Relaxed point defects in AsY2Te2Rb (P63/mmc)

Each is one defect in a periodic cell, named by the atoms that it adds and removes. Nearby atoms may have rearranged, and its site needn't be the most stable one. Unless it was free, the lattice is the bulk crystal's, which may come from another functional.

Rb in place of one Y atom (As14Rb15Te28Y27, charge -1, atomic moments summing to 0.6 μB), loosely relaxed in r2SCAN+rVV10:
84
Lattice="8.6141 7.46 0 10.7676 -3.73 0 -4.307 0 -23.8941" pbc="T T T"
Y 2.165 -1.236 -22.317
Y -0.005 2.48 -22.312
Y 4.321 2.486 -22.298
Y 8.604 2.461 -22.303
Y 12.909 2.495 -22.307
Y 6.449 6.236 -22.295
Rb 6.463 -1.254 -22.048
Te 8.635 4.94 -20.551
Te 2.191 1.237 -20.526
Te 10.744 1.194 -20.523
Te 4.266 5.022 -20.528
Te 3.997 -2.637 -20.338
Te -1.857 1.066 -20.33
Te 6.449 1.561 -20.334
Rb 4.336 -0.007 -17.953
Rb 8.582 -0.036 -17.963
Rb 2.145 3.72 -17.954
Rb 15.052 3.767 -17.964
Rb 0.211 -0.126 -17.866
Rb 10.577 3.587 -17.862
Rb 6.439 3.961 -17.873
Te 8.625 -2.51 -15.375
Te 6.463 1.256 -15.376
Te 12.897 4.967 -15.373
Te 10.754 1.198 -15.334
Te 2.185 1.251 -15.33
Te 4.273 4.994 -15.335
Te 8.609 4.963 -15.278
Y 10.765 -1.265 -13.566
Y 2.168 -1.239 -13.557
Y 6.461 -1.244 -13.601
Y 4.323 2.498 -13.567
Y 8.608 2.465 -13.557
Y 12.899 2.494 -13.568
Y 6.445 6.227 -13.558
As 0 -0.003 -11.934
As 4.315 0.002 -11.943
As 8.608 -0.01 -11.94
As 12.919 -0.001 -11.939
As 6.46 3.732 -11.933
As 10.763 3.729 -11.934
As 15.064 3.735 -11.943
Y 8.609 -2.488 -10.319
Y 2.158 1.247 -10.318
Y 6.457 1.243 -10.314
Y 10.766 1.241 -10.318
Y 4.303 4.976 -10.315
Y 8.612 4.972 -10.313
Y 12.921 4.976 -10.32
Te 2.157 -1.239 -8.545
Te 6.462 -1.241 -8.541
Te 10.767 -1.24 -8.547
Te 4.304 2.496 -8.533
Te 8.614 2.488 -8.54
Te 12.919 2.495 -8.542
Te 6.465 6.225 -8.538
Rb 0.02 0.019 -5.975
Rb 4.319 0 -5.975
Rb 8.621 -0.016 -5.972
Rb 12.906 0.016 -5.974
Rb 6.465 3.734 -5.963
Rb 10.768 3.749 -5.974
Rb 15.067 3.727 -5.973
Te 4.276 2.491 -3.461
Te 8.637 2.467 -3.454
Te 17.249 2.521 -3.46
Te 6.468 -1.257 -3.44
Te 10.767 -1.236 -3.406
Te 12.902 2.501 -3.434
Te 10.783 6.237 -3.437
Y 6.438 1.258 -1.68
Y 15.1 1.257 -1.68
Y 8.618 4.948 -1.674
Y 12.923 4.977 -1.654
Y 8.635 -2.471 -1.594
Y 10.773 1.22 -1.598
Y 2.129 1.256 -1.599
As 8.494 0.073 -0.093
As 13.044 0.053 -0.095
As 8.608 7.32 -0.095
As 4.292 -0.004 -0.04
As 6.456 3.734 -0.043
As 10.785 3.715 -0.035
As 15.073 3.743 -0.041

Y in place of one Te atom (As14Rb14Te27Y29, charge +1, atomic moments summing to 1.4 μB), relaxed in r2SCAN+rVV10:
84
Lattice="8.6141 7.46 0 10.7676 -3.73 0 -4.307 0 -23.8941" pbc="T T T"
As 2.169 3.747 -23.891
As -4.2 0.059 -23.691
Y 6.382 -0.891 -22.585
Y 6.729 5.973 -22.563
Y 2.178 -1.194 -22.344
Y 0.038 2.506 -22.337
Y 4.316 2.501 -22.336
Y 8.681 2.473 -22.303
Y 12.898 2.483 -22.335
Y 7.307 -3.223 -20.576
Te 4.422 -2.42 -20.507
Te 10.807 1.21 -20.478
Te 2.148 1.277 -20.512
Te 6.489 1.265 -20.503
Te 4.44 5.045 -20.509
Te 8.692 5.003 -20.507
Rb -0.026 0.04 -17.891
Rb 4.297 0.036 -17.853
Rb 8.629 -0.039 -17.889
Rb 2.189 3.703 -17.877
Rb 10.767 3.739 -17.883
Rb 6.517 3.717 -17.849
Rb 14.866 3.607 -17.489
Te 8.596 -2.5 -15.315
Te 2.133 1.227 -15.314
Te 6.455 1.223 -15.322
Te 10.771 1.235 -15.342
Te 4.301 4.888 -15.258
Te 8.606 4.976 -15.324
Te 12.846 5 -15.262
Y 8.609 2.481 -13.55
Y 2.109 -1.232 -13.506
Y 6.449 -1.245 -13.528
Y 10.759 -1.242 -13.542
Y 4.298 2.435 -13.509
Y 12.9 2.474 -13.52
Y 6.456 6.203 -13.528
As -0.019 0.003 -11.919
As 4.296 -0.014 -11.908
As 8.607 -0.001 -11.931
As 12.907 -0.008 -11.92
As 6.458 3.717 -11.924
As 10.754 3.72 -11.92
As 15.064 3.722 -11.931
Y 8.6 -2.486 -10.309
Y 2.142 1.245 -10.297
Y 6.461 1.241 -10.297
Y 10.759 1.24 -10.299
Y 4.303 4.967 -10.305
Y 8.606 4.963 -10.302
Y 12.917 4.964 -10.3
Te 2.155 -1.238 -8.539
Te 6.46 -1.239 -8.529
Te 10.754 -1.247 -8.534
Te 4.305 2.489 -8.533
Te 8.615 2.493 -8.521
Te 12.924 2.486 -8.527
Te 6.463 6.222 -8.543
Rb 0.027 -0.008 -6.004
Rb 4.317 0.009 -5.989
Rb 8.646 0.022 -5.996
Rb 12.909 -0.005 -6.015
Rb 15.125 3.742 -6.007
Rb 6.456 3.759 -6.003
Rb 10.794 3.767 -6.001
Te 12.984 2.496 -3.467
Te 10.802 -1.275 -3.418
Te 6.52 -1.216 -3.442
Te 4.296 2.526 -3.446
Te 17.296 2.525 -3.394
Te 8.631 2.551 -3.447
Te 10.803 6.244 -3.376
Y 10.808 1.267 -1.773
Y 6.464 1.314 -1.714
Y 15.143 1.279 -1.662
Y 13.023 4.969 -1.723
Y 8.651 -2.461 -1.633
Y 2.207 1.273 -1.609
Y 8.661 5.008 -1.627
As 4.386 0.032 -0.052
As 8.547 0.089 -0.12
As 12.991 0.053 -0.055
As 10.816 3.629 -0.101
As 15.119 3.753 -0.016

Y in place of one Te atom (As14Rb14Te27Y29, charge +3, atomic moments summing to 1.2 μB), relaxed in r2SCAN+rVV10:
84
Lattice="8.6141 7.46 0 10.7676 -3.73 0 -4.307 0 -23.8941" pbc="T T T"
As -4.163 0.075 -23.615
Y 6.371 -0.878 -22.6
Y 6.742 5.955 -22.568
Y 0.082 2.532 -22.361
Y 2.161 -1.176 -22.334
Y 4.322 2.491 -22.321
Y 8.684 2.475 -22.286
Y 12.87 2.479 -22.327
Y 7.197 -3.276 -20.626
Te 4.404 -2.398 -20.491
Te 6.494 1.23 -20.497
Te 10.801 1.201 -20.483
Te 2.141 1.281 -20.515
Te 4.456 5.032 -20.492
Te 8.673 5.017 -20.5
Rb 0.061 -0.006 -17.791
Rb 4.29 0.042 -17.784
Rb 8.638 0.051 -17.783
Rb 2.186 3.701 -17.801
Rb 6.502 3.702 -17.783
Rb 10.762 3.738 -17.814
Rb 14.842 3.59 -17.453
Te 8.596 -2.504 -15.375
Te 2.14 1.231 -15.294
Te 6.454 1.222 -15.307
Te 10.779 1.242 -15.327
Te 4.302 4.888 -15.254
Te 8.606 4.966 -15.314
Te 12.848 5.001 -15.26
Y 2.109 -1.237 -13.494
Y 6.451 -1.249 -13.524
Y 10.759 -1.242 -13.536
Y 4.302 2.438 -13.493
Y 8.611 2.478 -13.534
Y 12.905 2.477 -13.507
Y 6.456 6.202 -13.526
As -0.025 0.005 -11.927
As 4.301 -0.019 -11.912
As 8.608 -0.01 -11.936
As 12.906 -0.011 -11.923
As 6.46 3.72 -11.926
As 10.756 3.719 -11.918
As 15.071 3.723 -11.936
Y 8.6 -2.488 -10.313
Y 2.144 1.243 -10.303
Y 6.461 1.238 -10.301
Y 10.76 1.237 -10.301
Y 4.305 4.965 -10.309
Y 8.607 4.962 -10.306
Y 12.917 4.962 -10.302
Te 10.758 -1.253 -8.542
Te 2.153 -1.238 -8.547
Te 6.458 -1.239 -8.533
Te 4.306 2.487 -8.541
Te 8.614 2.49 -8.53
Te 12.927 2.483 -8.535
Te 6.465 6.219 -8.549
Rb 0.027 -0.008 -6.058
Rb 4.31 0.014 -6.05
Rb 8.648 0.014 -6.057
Rb 12.909 -0.008 -6.072
Rb 15.127 3.736 -6.068
Rb 6.457 3.762 -6.06
Rb 10.794 3.769 -6.062
Te 8.643 2.549 -3.451
Te 12.99 2.508 -3.47
Te 10.803 -1.28 -3.403
Te 6.52 -1.211 -3.444
Te 4.299 2.535 -3.434
Te 17.312 2.534 -3.369
Te 10.796 6.256 -3.371
Y 6.459 1.307 -1.756
Y 10.808 1.267 -1.808
Y 13.005 4.969 -1.754
Y 8.62 -2.446 -1.667
Y 15.126 1.283 -1.701
Y 8.666 4.98 -1.66
Y 2.204 1.278 -1.627
As 8.543 0.106 -0.116
As 10.824 3.622 -0.097
As 4.386 0.041 -0.049
As 12.996 0.054 -0.043
As 6.497 3.761 -0.002
As 15.123 3.763 -0.004

Y in place of one Te atom (As14Rb14Te27Y29, charge +2, atomic moments summing to 0.9 μB), loosely relaxed in r2SCAN+rVV10:
84
Lattice="8.6141 7.46 0 10.7676 -3.73 0 -4.307 0 -23.8941" pbc="T T T"
As -4.194 0.06 -23.688
Y 6.373 -0.902 -22.589
Y 6.723 5.978 -22.562
Y 2.188 -1.194 -22.329
Y 0.04 2.515 -22.327
Y 4.316 2.511 -22.323
Y 8.683 2.473 -22.291
Y 12.903 2.489 -22.319
Y 7.303 -3.222 -20.575
Te 4.44 -2.414 -20.492
Te 6.483 1.245 -20.499
Te 10.806 1.217 -20.468
Te 2.145 1.272 -20.514
Te 8.68 5.007 -20.506
Te 4.451 5.062 -20.502
Rb 0.007 0.026 -17.839
Rb 4.299 0.028 -17.828
Rb 8.63 -0.005 -17.837
Rb 2.181 3.704 -17.843
Rb 6.507 3.717 -17.823
Rb 10.762 3.737 -17.849
Rb 14.854 3.596 -17.448
Te 8.596 -2.5 -15.33
Te 2.137 1.229 -15.312
Te 6.457 1.224 -15.323
Te 10.774 1.237 -15.338
Te 4.301 4.887 -15.262
Te 8.608 4.976 -15.322
Te 12.849 5 -15.261
Y 2.111 -1.232 -13.502
Y 6.454 -1.244 -13.525
Y 10.76 -1.242 -13.539
Y 4.304 2.434 -13.509
Y 8.61 2.483 -13.548
Y 12.906 2.474 -13.517
Y 6.457 6.204 -13.527
As -0.02 0.004 -11.922
As 4.301 -0.014 -11.913
As 8.61 0 -11.934
As 2.144 3.718 -11.927
As 6.461 3.719 -11.928
As 10.757 3.719 -11.925
As 15.068 3.724 -11.931
Y 8.602 -2.483 -10.316
Y 2.147 1.244 -10.306
Y 6.462 1.242 -10.307
Y 10.764 1.239 -10.309
Y 4.305 4.967 -10.315
Y 8.611 4.963 -10.31
Y 12.917 4.964 -10.309
Te 6.466 6.221 -8.552
Te 2.159 -1.238 -8.547
Te 6.459 -1.238 -8.538
Te 10.758 -1.247 -8.543
Te 4.309 2.491 -8.54
Te 8.617 2.49 -8.531
Te 12.927 2.487 -8.537
Rb 0.025 -0.008 -6.034
Rb 4.317 0.004 -6.023
Rb 8.649 0.021 -6.026
Rb 12.91 -0.003 -6.05
Rb 15.129 3.742 -6.038
Rb 6.457 3.763 -6.029
Rb 10.795 3.769 -6.033
Te 12.986 2.493 -3.47
Te 10.794 -1.278 -3.401
Te 6.521 -1.212 -3.44
Te 4.296 2.538 -3.427
Te 8.629 2.546 -3.445
Te 17.29 2.525 -3.387
Te 10.797 6.237 -3.365
Y 10.799 1.275 -1.787
Y 8.617 -2.465 -1.651
Y 6.454 1.304 -1.721
Y 15.125 1.278 -1.664
Y 13.019 4.958 -1.741
Y 2.202 1.265 -1.622
Y 8.645 4.987 -1.646
As 12.98 0.048 -0.052
As 8.55 0.095 -0.112
As 10.818 3.637 -0.1
As 4.386 0.025 -0.045
As 6.478 3.754 0.002
As 15.12 3.752 -0.001

Y in place of one As atom (As13Rb14Te28Y29, charge +2, atomic moments summing to 1.4 μB), relaxed in r2SCAN+rVV10:
84
Lattice="8.6141 7.46 0 10.7676 -3.73 0 -4.307 0 -23.8941" pbc="T T T"
Y 15.077 3.72 -22.966
Y 2.248 -1.226 -22.336
Y -0.026 2.409 -22.321
Y 8.617 2.487 -22.318
Y 4.24 2.571 -22.338
Y 12.447 2.209 -22.16
Y 6.446 -0.698 -22.117
Y 6.943 5.949 -22.111
Te 4.454 -2.582 -20.727
Te -2.3 1.156 -20.715
Te 4.297 5.143 -20.716
Te 2.155 1.243 -20.534
Te 6.393 1.57 -20.358
Te 10.531 1.041 -20.348
Te 8.928 4.854 -20.35
Rb 4.266 -0.048 -17.872
Rb -0.016 0.052 -17.869
Rb 2.207 3.715 -17.873
Rb 8.479 -0.063 -17.784
Rb 10.901 3.64 -17.779
Rb 15.071 3.728 -17.837
Rb 6.466 3.878 -17.778
Te 8.61 -2.509 -15.332
Te 2.152 1.24 -15.348
Te 10.759 1.204 -15.344
Te 6.428 1.26 -15.347
Te 4.287 4.983 -15.33
Te 8.646 4.982 -15.347
Te 12.94 4.978 -15.329
Y 10.77 -1.256 -13.557
Y 2.162 -1.235 -13.558
Y 6.467 -1.232 -13.556
Y 4.295 2.491 -13.558
Y 8.612 2.487 -13.575
Y 12.908 2.486 -13.557
Y 6.467 6.207 -13.558
As 0.001 -0.004 -11.951
As 8.614 0.004 -11.955
As 12.917 0.002 -11.951
As 6.458 3.727 -11.955
As 10.764 3.73 -11.957
As 15.073 3.73 -11.957
As 4.31 0.004 -11.95
Y 8.609 -2.484 -10.343
Y 2.157 1.246 -10.338
Y 6.46 1.245 -10.332
Y 10.767 1.245 -10.337
Y 4.303 4.979 -10.338
Y 8.611 4.967 -10.343
Y 12.92 4.972 -10.339
Te 2.148 -1.239 -8.574
Te 6.455 -1.241 -8.562
Te 10.769 -1.246 -8.573
Te 4.309 2.501 -8.561
Te 8.619 2.487 -8.558
Te 12.921 2.493 -8.561
Te 6.465 6.226 -8.572
Rb -0.001 0 -6.062
Rb 4.266 0.011 -6.08
Rb 8.629 -0.037 -6.077
Rb 12.891 -0.002 -6.064
Rb 15.095 3.713 -6.061
Rb 6.483 3.765 -6.075
Rb 10.773 3.763 -6.06
Te 6.391 -1.206 -3.475
Te 8.617 2.416 -3.471
Te 4.357 2.525 -3.477
Te 12.908 2.493 -3.46
Te 10.777 -1.305 -3.36
Te 10.714 6.25 -3.354
Te 17.276 2.522 -3.335
Y 8.466 -2.386 -1.729
Y 6.46 1.244 -1.668
Y 10.791 1.23 -1.678
Y 2.307 1.333 -1.726
Y 15.053 1.269 -1.694
Y 8.62 4.801 -1.733
Y 12.896 4.96 -1.683
As 6.395 3.723 -0.059
As 4.336 -0.031 -0.027
As 12.926 0.018 -0.012
As 8.619 0.058 -0.038
As 10.797 3.712 -0.027
As 15.042 3.719 -0.04

Y in place of one As atom (As13Rb14Te28Y29, charge +4), relaxed in r2SCAN+rVV10:
84
Lattice="8.6141 7.46 0 10.7676 -3.73 0 -4.307 0 -23.8941" pbc="T T T"
As -0.001 0.016 -23.878
As 4.273 0.006 -23.887
As 8.664 -0.004 -23.852
As 6.451 3.688 -23.865
As 10.757 3.761 -23.879
Y 2.178 -1.223 -22.207
Y 6.445 -1.084 -22.153
Y 0.013 2.449 -22.202
Y 12.785 2.409 -22.161
Y 4.27 2.51 -22.208
Y 8.613 2.487 -22.22
Y 6.602 6.117 -22.142
Te -2.206 1.212 -20.558
Te 4.347 -2.516 -20.54
Te 4.299 5.028 -20.531
Te 2.16 1.241 -20.446
Te 10.719 1.201 -20.444
Te 6.451 1.307 -20.442
Te 8.678 4.936 -20.428
Rb -0.029 0.017 -17.853
Rb 4.295 -0.039 -17.853
Rb 8.584 -0.045 -17.841
Rb 2.184 3.729 -17.847
Rb 10.815 3.71 -17.831
Rb 15.07 3.729 -17.846
Rb 6.437 3.77 -17.833
Te 2.151 1.232 -15.351
Te 6.451 1.241 -15.354
Te 10.762 1.221 -15.352
Te 8.619 4.969 -15.351
Te 8.608 -2.5 -15.332
Te 4.302 4.976 -15.332
Te 12.926 4.967 -15.333
Y 10.772 -1.251 -13.571
Y 2.153 -1.242 -13.571
Y 6.463 -1.237 -13.567
Y 4.305 2.484 -13.574
Y 8.613 2.484 -13.58
Y 12.914 2.483 -13.572
Y 6.467 6.212 -13.566
As 8.616 0.005 -11.95
As 2.158 3.729 -11.954
As 6.459 3.725 -11.951
As 10.763 3.726 -11.957
As 15.072 3.734 -11.955
As 0.002 -0.001 -11.947
As 4.311 0.002 -11.949
Y 8.606 -2.472 -10.348
Y 2.171 1.246 -10.346
Y 6.464 1.245 -10.326
Y 10.781 1.241 -10.345
Y 4.304 4.989 -10.346
Y 8.607 4.96 -10.349
Y 12.912 4.968 -10.346
Te 10.791 -1.253 -8.578
Te 2.131 -1.245 -8.578
Te 4.321 2.536 -8.553
Te 8.653 2.468 -8.55
Te 12.924 2.498 -8.553
Te 6.465 6.248 -8.576
Te 6.425 -1.248 -8.55
Rb 8.619 -0.168 -6.126
Rb 0.008 0.008 -6.075
Rb 4.156 0.104 -6.126
Rb 6.619 3.819 -6.129
Rb 12.858 0.019 -6.036
Rb 15.095 3.677 -6.036
Rb 10.818 3.793 -6.032
Te 6.125 -1.107 -3.556
Te 8.684 2.141 -3.551
Te 4.568 2.715 -3.573
Te 12.924 2.491 -3.372
Te 10.782 -1.418 -3.181
Te 17.379 2.583 -3.18
Te 10.61 6.314 -3.179
Y 8.093 -2.178 -1.807
Y 2.669 1.561 -1.786
Y 8.638 4.367 -1.796
Y 10.848 1.164 -1.56
Y 6.452 1.259 -1.586
Y 15.093 1.335 -1.572
Y 12.82 4.948 -1.561
Y -0.012 -0.019 -1.046
As 6.465 3.729 -0.004

Y in place of one As atom (As13Rb14Te28Y29, charge +3, atomic moments summing to 0.8 μB), loosely relaxed in r2SCAN+rVV10:
84
Lattice="8.6141 7.46 0 10.7676 -3.73 0 -4.307 0 -23.8941" pbc="T T T"
Y 15.119 3.726 -22.939
Y 2.256 -1.219 -22.335
Y -0.024 2.399 -22.322
Y 8.619 2.476 -22.315
Y 4.227 2.575 -22.338
Y 6.419 -0.662 -22.128
Y 12.435 2.193 -22.116
Y 6.965 5.907 -22.083
Te 4.472 -2.577 -20.73
Te -2.311 1.147 -20.728
Te 4.296 5.145 -20.706
Te 2.153 1.244 -20.525
Te 6.387 1.578 -20.358
Te 10.51 1.026 -20.339
Te 8.946 4.84 -20.343
Rb 4.262 -0.053 -17.858
Rb -0.019 0.053 -17.853
Rb 2.209 3.715 -17.856
Rb 8.468 -0.077 -17.764
Rb 10.91 3.633 -17.764
Rb 15.069 3.726 -17.822
Rb 6.457 3.886 -17.765
Te 2.151 1.239 -15.353
Te 6.424 1.263 -15.352
Te 8.649 4.979 -15.354
Te 8.61 -2.515 -15.329
Te 10.755 1.199 -15.35
Te 4.285 4.986 -15.328
Te 12.942 4.977 -15.328
Y 10.77 -1.256 -13.557
Y 2.162 -1.235 -13.558
Y 6.467 -1.23 -13.555
Y 4.293 2.491 -13.558
Y 8.611 2.486 -13.576
Y 12.905 2.485 -13.556
Y 6.469 6.204 -13.555
As 0.002 -0.003 -11.951
As 4.31 0.005 -11.95
As 8.615 0.005 -11.956
As 12.916 0.001 -11.951
As 6.459 3.726 -11.956
As 10.763 3.729 -11.958
As 15.072 3.731 -11.959
Y 8.608 -2.483 -10.344
Y 2.158 1.246 -10.338
Y 6.46 1.245 -10.331
Y 10.767 1.245 -10.336
Y 4.303 4.98 -10.339
Y 8.612 4.967 -10.344
Y 12.921 4.972 -10.34
Te 2.148 -1.239 -8.574
Te 6.455 -1.241 -8.558
Te 10.77 -1.246 -8.572
Te 4.31 2.505 -8.557
Te 8.621 2.487 -8.555
Te 12.92 2.495 -8.558
Te 6.465 6.228 -8.574
Rb 0.003 0.003 -6.077
Rb 4.264 0.015 -6.092
Rb 8.633 -0.041 -6.087
Rb 12.89 -0.001 -6.074
Rb 15.092 3.715 -6.076
Rb 6.487 3.766 -6.088
Rb 10.774 3.766 -6.07
Te 6.395 -1.207 -3.472
Te 8.615 2.422 -3.475
Te 4.359 2.533 -3.474
Te 12.912 2.491 -3.46
Te 10.778 -1.31 -3.363
Te 17.266 2.526 -3.361
Te 10.726 6.252 -3.369
Y 8.615 4.819 -1.761
Y 8.468 -2.388 -1.743
Y 6.456 1.248 -1.682
Y 10.792 1.228 -1.696
Y 2.31 1.33 -1.747
Y 15.06 1.281 -1.702
Y 12.891 4.954 -1.692
As 6.407 3.738 -0.052
As 4.315 -0.034 -0.021
As 12.915 0.009 -0.011
As 8.605 0.068 -0.045
As 10.794 3.724 -0.021
As 15.068 3.715 -0.026

Y in place of one As atom (As13Rb14Te28Y29, charge +1, atomic moments summing to 1.9 μB), relaxed in r2SCAN+rVV10:
84
Lattice="8.6141 7.46 0 10.7676 -3.73 0 -4.307 0 -23.8941" pbc="T T T"
Y 15.071 3.792 -22.864
Y 4.243 2.555 -22.352
Y 2.236 -1.234 -22.344
Y -0.027 2.409 -22.334
Y 8.628 2.49 -22.322
Y 12.465 2.206 -22.241
Y 6.932 5.962 -22.205
Y 6.454 -0.679 -22.108
Te 4.431 -2.567 -20.698
Te -2.275 1.168 -20.686
Te 4.296 5.127 -20.737
Te 2.15 1.237 -20.528
Te 10.559 1.057 -20.367
Te 6.394 1.573 -20.35
Te 8.897 4.866 -20.365
Rb 4.254 -0.062 -17.909
Rb -0.026 0.062 -17.912
Rb 2.218 3.724 -17.93
Rb 15.068 3.722 -17.883
Rb 8.481 -0.073 -17.835
Rb 10.914 3.638 -17.841
Rb 6.455 3.916 -17.83
Te 2.15 1.242 -15.364
Te 10.761 1.205 -15.362
Te 6.429 1.265 -15.366
Te 8.647 4.984 -15.365
Te 8.607 -2.509 -15.34
Te 4.285 4.988 -15.337
Te 12.941 4.975 -15.339
Y 10.77 -1.254 -13.569
Y 2.162 -1.233 -13.57
Y 6.466 -1.228 -13.567
Y 4.295 2.49 -13.571
Y 8.613 2.488 -13.588
Y 12.905 2.487 -13.565
Y 6.47 6.207 -13.566
As 0.003 -0.002 -11.953
As 4.31 0.005 -11.953
As 8.615 0.005 -11.958
As 12.917 0.001 -11.955
As 6.458 3.727 -11.959
As 10.765 3.732 -11.96
As 15.072 3.731 -11.961
Y 8.607 -2.485 -10.339
Y 2.158 1.248 -10.333
Y 6.46 1.246 -10.327
Y 10.767 1.247 -10.333
Y 4.302 4.979 -10.335
Y 8.612 4.967 -10.339
Y 12.923 4.973 -10.334
Te 2.149 -1.238 -8.566
Te 6.458 -1.238 -8.551
Te 10.766 -1.244 -8.567
Te 4.311 2.501 -8.551
Te 8.619 2.489 -8.551
Te 12.92 2.494 -8.554
Te 6.464 6.221 -8.566
Rb -0.001 0.003 -6.019
Rb 4.272 0.006 -6.029
Rb 8.629 -0.014 -6.018
Rb 12.898 -0.005 -6.024
Rb 15.092 3.712 -6.023
Rb 6.482 3.75 -6.023
Rb 10.771 3.757 -6.019
Te 6.433 -1.239 -3.459
Te 4.325 2.5 -3.455
Te 12.917 2.484 -3.462
Te 10.774 -1.296 -3.372
Te 8.625 2.487 -3.421
Te 17.262 2.499 -3.356
Te 10.71 6.241 -3.364
Y 8.522 -2.449 -1.682
Y 6.463 1.234 -1.677
Y 10.777 1.232 -1.679
Y 15.049 1.244 -1.695
Y 2.252 1.281 -1.67
Y 12.905 4.955 -1.687
Y 8.608 4.911 -1.612
As 6.376 3.666 -0.065
As 4.384 -0.038 -0.047
As 8.632 0.044 -0.031
As 12.924 0.019 -0.007
As 10.796 3.674 -0.031
As 15.012 3.723 -0.049

Y in place of one Rb atom (As14Rb13Te28Y29, charge +2), relaxed in r2SCAN+rVV10:
84
Lattice="8.6141 7.46 0 10.7676 -3.73 0 -4.307 0 -23.8941" pbc="T T T"
As -0.011 -0.003 -23.771
As 4.316 -0.009 -23.771
As 8.611 -0.036 -23.795
As 2.156 3.735 -23.769
As 6.434 3.747 -23.79
As 10.801 3.741 -23.787
As 15.074 3.726 -23.779
Y 2.162 -1.25 -22.186
Y 6.466 -1.251 -22.177
Y -0.011 2.479 -22.181
Y 4.304 2.494 -22.182
Y 8.612 2.484 -22.223
Y 12.924 2.485 -22.172
Y 6.454 6.214 -22.173
Te 10.751 1.229 -20.451
Te 8.627 4.963 -20.451
Te 2.149 1.234 -20.442
Te 6.453 1.25 -20.45
Te 4.427 -2.557 -20.194
Te -2.271 1.166 -20.196
Te 4.304 5.095 -20.195
Rb 0.11 -0.071 -17.922
Rb 4.295 0.129 -17.922
Rb 8.615 0.104 -17.922
Rb 2.039 3.654 -17.924
Rb 6.551 3.666 -17.923
Rb 10.668 3.674 -17.922
Y 15.074 3.718 -17.921
Te 13.042 4.905 -15.651
Te 8.497 -2.56 -15.646
Te 4.306 5.093 -15.646
Te 2.148 1.233 -15.404
Te 6.452 1.248 -15.397
Te 10.753 1.228 -15.395
Te 8.625 4.959 -15.395
Y 2.162 -1.253 -13.661
Y 6.463 -1.25 -13.669
Y 10.759 -1.251 -13.665
Y 4.305 2.491 -13.665
Y 12.923 2.488 -13.675
Y 6.457 6.213 -13.674
Y 8.611 2.481 -13.625
As -0.011 -0.002 -12.075
As 4.315 -0.01 -12.075
As 8.611 -0.037 -12.053
As 2.157 3.735 -12.08
As 6.434 3.747 -12.056
As 10.799 3.737 -12.058
As 15.076 3.724 -12.068
Y 8.613 -2.493 -10.392
Y 2.155 1.238 -10.401
Y 6.454 1.232 -10.392
Y 10.779 1.237 -10.391
Y 4.301 4.971 -10.395
Y 8.611 4.984 -10.392
Y 12.925 4.975 -10.395
Te 2.155 -1.239 -8.612
Te 6.463 -1.243 -8.606
Te 10.78 -1.246 -8.62
Te 4.306 2.48 -8.615
Te 8.618 2.491 -8.631
Te 12.924 2.497 -8.613
Te 6.456 6.216 -8.613
Rb 0.005 0.003 -5.979
Rb 4.308 0.003 -5.977
Rb 8.619 0.003 -5.98
Rb 12.933 0.001 -5.966
Rb 6.465 3.721 -5.983
Rb 10.768 3.727 -5.977
Rb 15.073 3.736 -5.967
Te 6.465 -1.237 -3.334
Te 10.775 -1.246 -3.347
Te 4.316 2.487 -3.336
Te 8.615 2.483 -3.331
Te 12.919 2.491 -3.324
Te 17.236 2.496 -3.341
Te 10.763 6.215 -3.343
Y 8.62 -2.485 -1.558
Y 2.153 1.236 -1.558
Y 6.461 1.24 -1.55
Y 10.762 1.231 -1.56
Y 15.084 1.241 -1.562
Y 8.609 4.973 -1.554
Y 12.918 4.982 -1.561
